Relaxed surfaces of Cu3Sn (Cmcm)

Miller indices refer to the conventional cell with roughly a = 5.5 Å, b = 38.2 Å, c = 4.3 Å. A slab's termination, or an adsorbate's site, needn't be the most stable one. Unless it was free, the lattice is the bulk crystal's, which may come from another functional.

A (010) slab with N added as an adsorbate (48 Cu, 1 N and 16 Sn atoms), relaxed in RPBE with the first 48 atoms held:
65
Lattice="4.3821 5.6028 0 -4.3821 5.6028 0 0 0 32.4686" pbc="T T F"
Sn -1.096 5.603 5.795
Sn 3.287 5.603 5.795
Cu -1.096 2.801 6.277
Cu -1.096 8.404 6.277
Cu 1.096 1.411 6.828
Cu 1.096 4.192 6.828
Cu 1.096 7.014 6.828
Cu 1.096 9.794 6.828
Cu -1.096 4.263 8.354
Cu 3.287 4.263 8.354
Cu -1.096 6.943 8.354
Cu 3.287 6.943 8.354
Cu -3.287 5.603 9.058
Cu 1.096 5.603 9.058
Sn 1.096 2.801 9.311
Sn 1.096 8.404 9.311
Sn -1.096 5.603 10.812
Sn 3.287 5.603 10.812
Cu -1.096 2.801 11.094
Cu -1.096 8.404 11.094
Cu 1.096 1.405 11.77
Cu 1.096 4.198 11.77
Cu 1.096 7.008 11.77
Cu 1.096 9.8 11.77
Cu -1.096 4.238 13.292
Cu 3.287 4.238 13.292
Cu -1.096 6.967 13.292
Cu 3.287 6.967 13.292
Cu -3.287 5.603 14.03
Cu 1.096 5.603 14.03
Sn 1.096 2.801 14.19
Sn 1.096 8.404 14.19
Sn -1.096 5.603 15.764
Sn 3.287 5.603 15.764
Cu -1.096 2.801 15.973
Cu -1.096 8.404 15.973
Cu 1.096 1.467 16.675
Cu 1.096 4.136 16.675
Cu 1.096 7.07 16.675
Cu 1.096 9.738 16.675
Cu -1.096 1.467 18.215
Cu -1.096 4.136 18.215
Cu -1.096 7.07 18.215
Cu -1.096 9.738 18.215
Cu 1.096 2.801 18.917
Cu 1.096 8.404 18.917
Sn -3.287 5.603 19.126
Sn 1.096 5.603 19.126
Sn -1.129 2.836 20.715
Sn -1.062 8.439 20.715
Cu -1.088 5.637 20.873
Cu 3.279 5.637 20.873
Cu 1.096 4.305 21.592
Cu 1.096 6.899 21.588
Cu -3.287 6.984 21.553
Cu -3.287 4.332 21.65
Cu -1.121 4.27 23.141
Cu 3.312 4.27 23.141
Cu -0.945 1.378 23.224
Cu -1.246 6.981 23.224
N -3.287 6.973 23.605
Cu 1.096 8.357 23.581
Cu 1.096 3.217 23.922
Sn 1.096 5.776 24.225
Sn -3.287 5.158 24.761

A (010) slab with N added as an adsorbate (48 Cu, 1 N and 16 Sn atoms), relaxed in RPBE with the first 50 atoms held:
65
Lattice="4.3821 5.6028 0 -4.3821 5.6028 0 0 0 32.4686" pbc="T T F"
Sn -3.287 5.603 5.785
Sn 1.096 5.603 5.785
Cu 1.096 2.801 6.295
Cu 1.096 8.404 6.295
Cu -1.096 4.216 6.836
Cu 3.287 4.216 6.836
Cu -1.096 6.989 6.836
Cu 3.287 6.989 6.836
Cu -3.287 4.276 8.361
Cu 1.096 4.276 8.361
Cu -3.287 6.93 8.361
Cu 1.096 6.93 8.361
Cu -1.096 5.603 9.108
Cu 3.287 5.603 9.108
Sn -1.096 2.801 9.268
Sn -1.096 8.404 9.268
Sn -3.287 5.603 10.842
Sn 1.096 5.603 10.842
Cu 1.096 2.801 11.052
Cu 1.096 8.404 11.052
Cu -1.096 1.467 11.753
Cu -1.096 4.136 11.753
Cu -1.096 7.07 11.753
Cu -1.096 9.738 11.753
Cu 1.096 1.467 13.293
Cu 1.096 4.136 13.293
Cu 1.096 7.07 13.293
Cu 1.096 9.738 13.293
Cu -1.096 2.801 13.995
Cu -1.096 8.404 13.995
Sn -1.096 5.603 14.205
Sn 3.287 5.603 14.205
Sn 1.096 2.801 15.779
Sn 1.096 8.404 15.779
Cu -3.287 5.603 15.939
Cu 1.096 5.603 15.939
Cu -1.096 4.238 16.676
Cu 3.287 4.238 16.676
Cu -1.096 6.967 16.676
Cu 3.287 6.967 16.676
Cu 1.096 1.405 18.199
Cu 1.096 4.198 18.199
Cu 1.096 7.008 18.199
Cu 1.096 9.8 18.199
Cu -1.096 2.801 18.875
Cu -1.096 8.404 18.875
Sn -1.096 5.603 19.157
Sn 3.287 5.603 19.157
Sn 1.096 2.801 20.657
Sn 1.096 8.404 20.657
Cu -3.299 5.607 20.937
Cu 1.109 5.608 20.936
Cu -1.095 4.238 21.628
Cu 3.287 4.29 21.611
Cu -1.096 6.915 21.587
Cu 3.288 6.917 21.592
Cu 1.057 4.213 23.149
Cu -3.246 4.209 23.151
Cu -3.138 6.971 23.243
Cu 0.946 6.971 23.244
Cu -1.093 2.722 23.617
N -1.098 6.94 23.623
Cu -1.096 8.786 23.928
Sn 3.285 5.74 24.208
Sn -1.092 5.122 24.774

A (010) slab (48 Cu and 16 Sn atoms), relaxed in RPBE with the first 48 atoms held:
64
Lattice="4.3821 5.6028 0 -4.3821 5.6028 0 0 0 32.4686" pbc="T T F"
Sn -1.096 5.603 5.795
Sn 3.287 5.603 5.795
Cu -1.096 2.801 6.277
Cu -1.096 8.404 6.277
Cu 1.096 1.411 6.828
Cu 1.096 4.192 6.828
Cu 1.096 7.014 6.828
Cu 1.096 9.794 6.828
Cu -1.096 4.263 8.354
Cu 3.287 4.263 8.354
Cu -1.096 6.943 8.354
Cu 3.287 6.943 8.354
Cu -3.287 5.603 9.058
Cu 1.096 5.603 9.058
Sn 1.096 2.801 9.311
Sn 1.096 8.404 9.311
Sn -1.096 5.603 10.812
Sn 3.287 5.603 10.812
Cu -1.096 2.801 11.094
Cu -1.096 8.404 11.094
Cu 1.096 1.405 11.77
Cu 1.096 4.198 11.77
Cu 1.096 7.008 11.77
Cu 1.096 9.8 11.77
Cu -1.096 4.238 13.292
Cu 3.287 4.238 13.292
Cu -1.096 6.967 13.292
Cu 3.287 6.967 13.292
Cu -3.287 5.603 14.03
Cu 1.096 5.603 14.03
Sn 1.096 2.801 14.19
Sn 1.096 8.404 14.19
Sn -1.096 5.603 15.764
Sn 3.287 5.603 15.764
Cu -1.096 2.801 15.973
Cu -1.096 8.404 15.973
Cu 1.096 1.467 16.675
Cu 1.096 4.136 16.675
Cu 1.096 7.07 16.675
Cu 1.096 9.738 16.675
Cu -1.096 1.467 18.215
Cu -1.096 4.136 18.215
Cu -1.096 7.07 18.215
Cu -1.096 9.738 18.215
Cu 1.096 2.801 18.917
Cu 1.096 8.404 18.917
Sn -3.287 5.603 19.126
Sn 1.096 5.603 19.126
Sn -1.097 2.796 20.711
Sn -1.094 8.399 20.711
Cu -1.096 5.598 20.92
Cu 3.287 5.598 20.92
Cu -3.287 4.268 21.605
Cu 1.096 4.261 21.607
Cu -3.287 6.929 21.61
Cu 1.096 6.922 21.614
Cu -1.092 4.186 23.16
Cu -1.095 7.001 23.157
Cu 3.286 7.001 23.157
Cu -1.099 9.789 23.16
Cu 1.096 2.782 23.691
Cu 1.096 8.397 23.682
Sn -3.287 5.589 24.172
Sn 1.096 5.587 24.175

A (010) slab with C added as an adsorbate (1 C, 48 Cu and 16 Sn atoms), relaxed in RPBE with the first 48 atoms held:
65
Lattice="4.3821 5.6028 0 -4.3821 5.6028 0 0 0 32.4686" pbc="T T F"
Sn -1.096 5.603 5.795
Sn 3.287 5.603 5.795
Cu -1.096 2.801 6.277
Cu -1.096 8.404 6.277
Cu 1.096 1.411 6.828
Cu 1.096 4.192 6.828
Cu 1.096 7.014 6.828
Cu 1.096 9.794 6.828
Cu -1.096 4.263 8.354
Cu 3.287 4.263 8.354
Cu -1.096 6.943 8.354
Cu 3.287 6.943 8.354
Cu -3.287 5.603 9.058
Cu 1.096 5.603 9.058
Sn 1.096 2.801 9.311
Sn 1.096 8.404 9.311
Sn -1.096 5.603 10.812
Sn 3.287 5.603 10.812
Cu -1.096 2.801 11.094
Cu -1.096 8.404 11.094
Cu 1.096 1.405 11.77
Cu 1.096 4.198 11.77
Cu 1.096 7.008 11.77
Cu 1.096 9.8 11.77
Cu -1.096 4.238 13.292
Cu 3.287 4.238 13.292
Cu -1.096 6.967 13.292
Cu 3.287 6.967 13.292
Cu -3.287 5.603 14.03
Cu 1.096 5.603 14.03
Sn 1.096 2.801 14.19
Sn 1.096 8.404 14.19
Sn -1.096 5.603 15.764
Sn 3.287 5.603 15.764
Cu -1.096 2.801 15.973
Cu -1.096 8.404 15.973
Cu 1.096 1.467 16.675
Cu 1.096 4.136 16.675
Cu 1.096 7.07 16.675
Cu 1.096 9.738 16.675
Cu -1.096 1.467 18.215
Cu -1.096 4.136 18.215
Cu -1.096 7.07 18.215
Cu -1.096 9.738 18.215
Cu 1.096 2.801 18.917
Cu 1.096 8.404 18.917
Sn -3.287 5.603 19.126
Sn 1.096 5.603 19.126
Sn -0.898 2.636 20.78
Cu -1.104 5.49 20.82
Cu 3.295 5.49 20.819
Sn -1.295 8.238 20.78
Cu 1.095 9.49 21.374
Cu 1.095 6.901 21.534
Cu 1.095 4.363 21.591
Cu -3.286 6.265 22.112
Cu -1.278 4.284 23.171
Cu -1.066 6.973 23.204
Cu 3.258 6.972 23.204
Cu -0.915 9.885 23.169
C -3.288 4.491 23.384
Cu 1.096 2.839 23.524
Cu 1.096 8.188 23.744
Sn 1.096 5.498 24.158
Sn -3.285 6.111 24.927

A (010) slab with C added as an adsorbate (1 C, 48 Cu and 16 Sn atoms), relaxed in RPBE with the first 50 atoms held:
65
Lattice="4.3821 5.6028 0 -4.3821 5.6028 0 0 0 32.4686" pbc="T T F"
Sn -3.287 5.603 5.785
Sn 1.096 5.603 5.785
Cu 1.096 2.801 6.295
Cu 1.096 8.404 6.295
Cu -1.096 4.216 6.836
Cu 3.287 4.216 6.836
Cu -1.096 6.989 6.836
Cu 3.287 6.989 6.836
Cu -3.287 4.276 8.361
Cu 1.096 4.276 8.361
Cu -3.287 6.93 8.361
Cu 1.096 6.93 8.361
Cu -1.096 5.603 9.108
Cu 3.287 5.603 9.108
Sn -1.096 2.801 9.268
Sn -1.096 8.404 9.268
Sn -3.287 5.603 10.842
Sn 1.096 5.603 10.842
Cu 1.096 2.801 11.052
Cu 1.096 8.404 11.052
Cu -1.096 1.467 11.753
Cu -1.096 4.136 11.753
Cu -1.096 7.07 11.753
Cu -1.096 9.738 11.753
Cu 1.096 1.467 13.293
Cu 1.096 4.136 13.293
Cu 1.096 7.07 13.293
Cu 1.096 9.738 13.293
Cu -1.096 2.801 13.995
Cu -1.096 8.404 13.995
Sn -1.096 5.603 14.205
Sn 3.287 5.603 14.205
Sn 1.096 2.801 15.779
Sn 1.096 8.404 15.779
Cu -3.287 5.603 15.939
Cu 1.096 5.603 15.939
Cu -1.096 4.238 16.676
Cu 3.287 4.238 16.676
Cu -1.096 6.967 16.676
Cu 3.287 6.967 16.676
Cu 1.096 1.405 18.199
Cu 1.096 4.198 18.199
Cu 1.096 7.008 18.199
Cu 1.096 9.8 18.199
Cu -1.096 2.801 18.875
Cu -1.096 8.404 18.875
Sn -1.096 5.603 19.157
Sn 3.287 5.603 19.157
Sn 1.096 2.801 20.657
Sn 1.096 8.404 20.657
Cu -3.295 5.616 20.961
Cu 1.104 5.616 20.961
Cu 3.287 4.283 21.597
Cu 3.287 6.933 21.566
Cu -1.096 6.956 21.598
Cu -1.096 4.291 21.676
Cu 1.074 4.155 23.147
Cu 1.117 9.758 23.147
Cu -3.082 6.93 23.291
Cu 0.891 6.93 23.291
Cu -1.096 2.661 23.627
C -1.096 6.855 23.639
Cu -1.096 8.72 23.895
Sn 3.287 5.696 24.138
Sn -1.096 5.002 24.775
